Relaxed structures from a DFT study of these cases:
- Ag in place of one Cu atom in the top plane of the Cu(110) surface
- Ag in place of one Cu atom 1.2 Å below the Cu(110) surface
- Ag in place of one Cu atom 2.5 Å below the Cu(110) surface
- Ag in place of one Cu atom 3.7 Å below the Cu(110) surface

They can include metastable forms, forms that only their symmetry keeps from distorting, and reference structures, such as a clean host or a free molecule. Many lattices were held, and may come from another functional. Learned potentials proposed many of the starting structures, and made any amorphous part.

A slab (54 Cu atoms), relaxed in rev-vdW-DF2 with the first 18 atoms held:
54
Lattice="7.6515 0 0 -2.5505 7.2139 0 0 0 23.7" pbc="T T F"
Cu 0 0 5.5
Cu 3.401 1.202 5.5
Cu -0.85 2.405 5.5
Cu 2.551 3.607 5.5
Cu -1.7 4.809 5.5
Cu 1.7 6.012 5.5
Cu 5.526 0.601 6.775
Cu 1.275 1.803 6.775
Cu 4.676 3.006 6.775
Cu 0.425 4.208 6.775
Cu 3.826 5.41 6.775
Cu -0.425 6.613 6.775
Cu 0 0 8.05
Cu 3.401 1.202 8.05
Cu -0.85 2.405 8.05
Cu 2.551 3.607 8.05
Cu -1.7 4.809 8.05
Cu 1.7 6.012 8.05
Cu 5.526 0.602 9.326
Cu 1.275 1.804 9.326
Cu 4.676 3.005 9.326
Cu 0.425 4.209 9.326
Cu 3.826 5.41 9.326
Cu -0.425 6.612 9.326
Cu 0 0 10.604
Cu 3.4 1.202 10.604
Cu -0.85 2.405 10.604
Cu 2.55 3.607 10.604
Cu -1.701 4.809 10.604
Cu 1.701 6.012 10.604
Cu 5.526 0.602 11.883
Cu 1.275 1.803 11.883
Cu 4.676 3.005 11.883
Cu 0.425 4.209 11.883
Cu 3.826 5.41 11.883
Cu -0.425 6.612 11.883
Cu 0 0 13.15
Cu 3.4 1.201 13.15
Cu -0.85 2.406 13.15
Cu 2.551 3.607 13.15
Cu 5.951 4.808 13.15
Cu 1.701 6.013 13.15
Cu 5.526 0.603 14.465
Cu 1.275 1.804 14.464
Cu 4.675 3.005 14.465
Cu 0.425 4.21 14.464
Cu 3.826 5.411 14.465
Cu -0.426 6.612 14.464
Cu 0 0.001 15.624
Cu 3.4 1.202 15.624
Cu -0.85 2.406 15.624
Cu 2.55 3.607 15.624
Cu -1.701 4.809 15.624
Cu 1.7 6.013 15.624

A slab (1 Ag and 53 Cu atoms), relaxed in rev-vdW-DF2 with the first 18 atoms held:
54
Lattice="7.6515 0 0 -2.5505 7.2139 0 0 0 23.7" pbc="T T F"
Cu 0 0 5.5
Cu 3.401 1.202 5.5
Cu -0.85 2.405 5.5
Cu 2.551 3.607 5.5
Cu -1.7 4.809 5.5
Cu 1.7 6.012 5.5
Cu 5.526 0.601 6.775
Cu 1.275 1.803 6.775
Cu 4.676 3.006 6.775
Cu 0.425 4.208 6.775
Cu 3.826 5.41 6.775
Cu -0.425 6.613 6.775
Cu 0 0 8.05
Cu 3.401 1.202 8.05
Cu -0.85 2.405 8.05
Cu 2.551 3.607 8.05
Cu -1.7 4.809 8.05
Cu 1.7 6.012 8.05
Cu 5.527 0.601 9.328
Cu 1.275 1.802 9.328
Cu 4.675 3.005 9.325
Cu 0.426 4.209 9.325
Cu 3.826 5.412 9.328
Cu -0.426 6.612 9.328
Cu 0 0 10.613
Cu 3.4 1.2 10.604
Cu -0.849 2.405 10.601
Cu 2.551 3.607 10.602
Cu 5.95 4.808 10.601
Cu 1.701 6.013 10.604
Cu 5.531 0.602 11.887
Cu 1.272 1.8 11.886
Cu 4.676 3.004 11.879
Cu 0.426 4.209 11.879
Cu 3.829 5.413 11.886
Cu -0.43 6.611 11.887
Cu 3.397 1.199 13.147
Cu -0.85 2.406 13.146
Cu 2.551 3.606 13.145
Cu 5.951 4.807 13.146
Cu 1.704 6.014 13.148
Cu 0 0 13.186
Cu 5.516 0.61 14.458
Cu 1.277 1.814 14.456
Cu 4.662 2.999 14.452
Cu 0.438 4.215 14.452
Cu 3.823 5.4 14.457
Cu -0.416 6.604 14.458
Cu 3.39 1.198 15.629
Cu -0.865 2.45 15.617
Cu 2.55 3.607 15.628
Cu 5.965 4.765 15.617
Cu 1.709 6.016 15.629
Ag -0.001 0.001 15.934

A slab (1 Ag and 53 Cu atoms), relaxed in rev-vdW-DF2 with the first 18 atoms held:
54
Lattice="7.6515 0 0 -2.5505 7.2139 0 0 0 23.7" pbc="T T F"
Cu 0 0 5.5
Cu 3.401 1.202 5.5
Cu -0.85 2.405 5.5
Cu 2.551 3.607 5.5
Cu -1.7 4.809 5.5
Cu 1.7 6.012 5.5
Cu 5.526 0.601 6.775
Cu 1.275 1.803 6.775
Cu 4.676 3.006 6.775
Cu 0.425 4.208 6.775
Cu 3.826 5.41 6.775
Cu -0.425 6.613 6.775
Cu 0 0 8.05
Cu 3.401 1.202 8.05
Cu -0.85 2.405 8.05
Cu 2.551 3.607 8.05
Cu -1.7 4.809 8.05
Cu 1.7 6.012 8.05
Cu 5.526 0.602 9.325
Cu 1.276 1.804 9.328
Cu 4.676 3.006 9.327
Cu 0.425 4.209 9.326
Cu 3.826 5.41 9.327
Cu -0.426 6.613 9.328
Cu 0.004 0.002 10.604
Cu 3.396 1.2 10.604
Cu -0.846 2.406 10.605
Cu 2.547 3.605 10.608
Cu -1.698 4.812 10.608
Cu 1.696 6.012 10.605
Cu 5.526 0.602 11.869
Cu 1.276 1.807 11.896
Cu 4.68 3.005 11.873
Cu 0.425 4.21 11.886
Cu 3.822 5.412 11.874
Cu -0.427 6.61 11.896
Cu 0.018 0.007 13.152
Cu 3.381 1.198 13.152
Cu -0.835 2.396 13.156
Cu 2.554 3.594 13.16
Cu -1.704 4.825 13.161
Cu 1.685 6.024 13.156
Cu 5.525 0.604 14.394
Cu 4.696 2.998 14.401
Cu 3.804 5.421 14.402
Cu 1.289 1.773 14.54
Cu -0.441 6.648 14.541
Ag 0.425 4.21 14.683
Cu 3.468 1.231 15.64
Cu 5.032 7.191 15.64
Cu 6.672 2.306 15.7
Cu 2.73 3.622 15.694
Cu 5.77 4.797 15.695
Cu 1.827 6.116 15.699

A slab (1 Ag and 53 Cu atoms), relaxed in rev-vdW-DF2 with the first 18 atoms held:
54
Lattice="7.6515 0 0 -2.5505 7.2139 0 0 0 23.7" pbc="T T F"
Cu 0 0 5.5
Cu 3.401 1.202 5.5
Cu -0.85 2.405 5.5
Cu 2.551 3.607 5.5
Cu -1.7 4.809 5.5
Cu 1.7 6.012 5.5
Cu 5.526 0.601 6.775
Cu 1.275 1.803 6.775
Cu 4.676 3.006 6.775
Cu 0.425 4.208 6.775
Cu 3.826 5.41 6.775
Cu -0.425 6.613 6.775
Cu 0 0 8.05
Cu 3.401 1.202 8.05
Cu -0.85 2.405 8.05
Cu 2.551 3.607 8.05
Cu -1.7 4.809 8.05
Cu 1.7 6.012 8.05
Cu 5.523 0.605 9.326
Cu 1.274 1.807 9.325
Cu 4.68 3.007 9.335
Cu 0.421 4.206 9.335
Cu 3.827 5.407 9.325
Cu -0.422 6.609 9.326
Cu 0 0 10.568
Cu 3.395 1.205 10.604
Cu -0.85 2.403 10.625
Cu 2.55 3.606 10.602
Cu -1.7 4.81 10.625
Cu 1.706 6.008 10.604
Cu 5.474 0.611 11.88
Cu 1.304 1.841 11.879
Cu 4.661 2.998 11.903
Cu 0.44 4.214 11.903
Cu 3.797 5.371 11.879
Cu -0.373 6.601 11.881
Cu 3.385 1.198 13.196
Cu 6.786 2.445 13.18
Cu 2.551 3.606 13.195
Cu -1.685 4.767 13.18
Cu 1.717 6.014 13.196
Ag 5.101 7.213 13.189
Cu 4.665 3 14.509
Cu 0.437 4.212 14.509
Cu 5.489 0.608 14.552
Cu 1.293 1.829 14.552
Cu 3.808 5.383 14.553
Cu -0.388 6.604 14.551
Cu 3.395 1.208 15.7
Cu 6.8 2.406 15.662
Cu 2.55 3.606 15.698
Cu -1.698 4.806 15.662
Cu 1.705 6.004 15.7
Cu -2.55 7.213 15.769

A slab (1 Ag and 53 Cu atoms), relaxed in rev-vdW-DF2 with the first 18 atoms held:
54
Lattice="7.6515 0 0 -2.5505 7.2139 0 0 0 23.7" pbc="T T F"
Cu 0 0 5.5
Cu 3.401 1.202 5.5
Cu -0.85 2.405 5.5
Cu 2.551 3.607 5.5
Cu -1.7 4.809 5.5
Cu 1.7 6.012 5.5
Cu 5.526 0.601 6.775
Cu 1.275 1.803 6.775
Cu 4.676 3.006 6.775
Cu 0.425 4.208 6.775
Cu 3.826 5.41 6.775
Cu -0.425 6.613 6.775
Cu 0 0 8.05
Cu 3.401 1.202 8.05
Cu -0.85 2.405 8.05
Cu 2.551 3.607 8.05
Cu -1.7 4.809 8.05
Cu 1.7 6.012 8.05
Cu 5.531 0.598 9.325
Cu 1.275 1.803 9.297
Cu 4.672 3.008 9.325
Cu 0.425 4.208 9.343
Cu 3.826 5.41 9.323
Cu -0.424 6.613 9.343
Cu 3.448 1.19 10.603
Cu 6.755 2.416 10.603
Cu 2.575 3.642 10.601
Cu 5.941 4.803 10.62
Cu 1.711 6.017 10.62
Cu 5.078 7.178 10.601
Cu 5.543 0.601 11.916
Ag 1.276 1.802 11.937
Cu 4.66 3.004 11.916
Cu 0.411 4.247 11.914
Cu 3.826 5.41 11.914
Cu -0.41 6.572 11.915
Cu 3.462 1.192 13.228
Cu 6.742 2.413 13.228
Cu 2.585 3.648 13.231
Cu 5.937 4.802 13.193
Cu 1.716 6.017 13.194
Cu 5.067 7.171 13.232
Cu 5.534 0.596 14.546
Cu 4.669 3.009 14.546
Cu 0.426 4.2 14.498
Cu 3.826 5.41 14.547
Cu -0.425 6.619 14.498
Cu 1.276 1.803 14.591
Cu 3.402 1.195 15.7
Cu -0.851 2.41 15.701
Cu 2.544 3.61 15.705
Cu -1.682 4.815 15.674
Cu 1.683 6.004 15.674
Cu -2.542 7.209 15.705
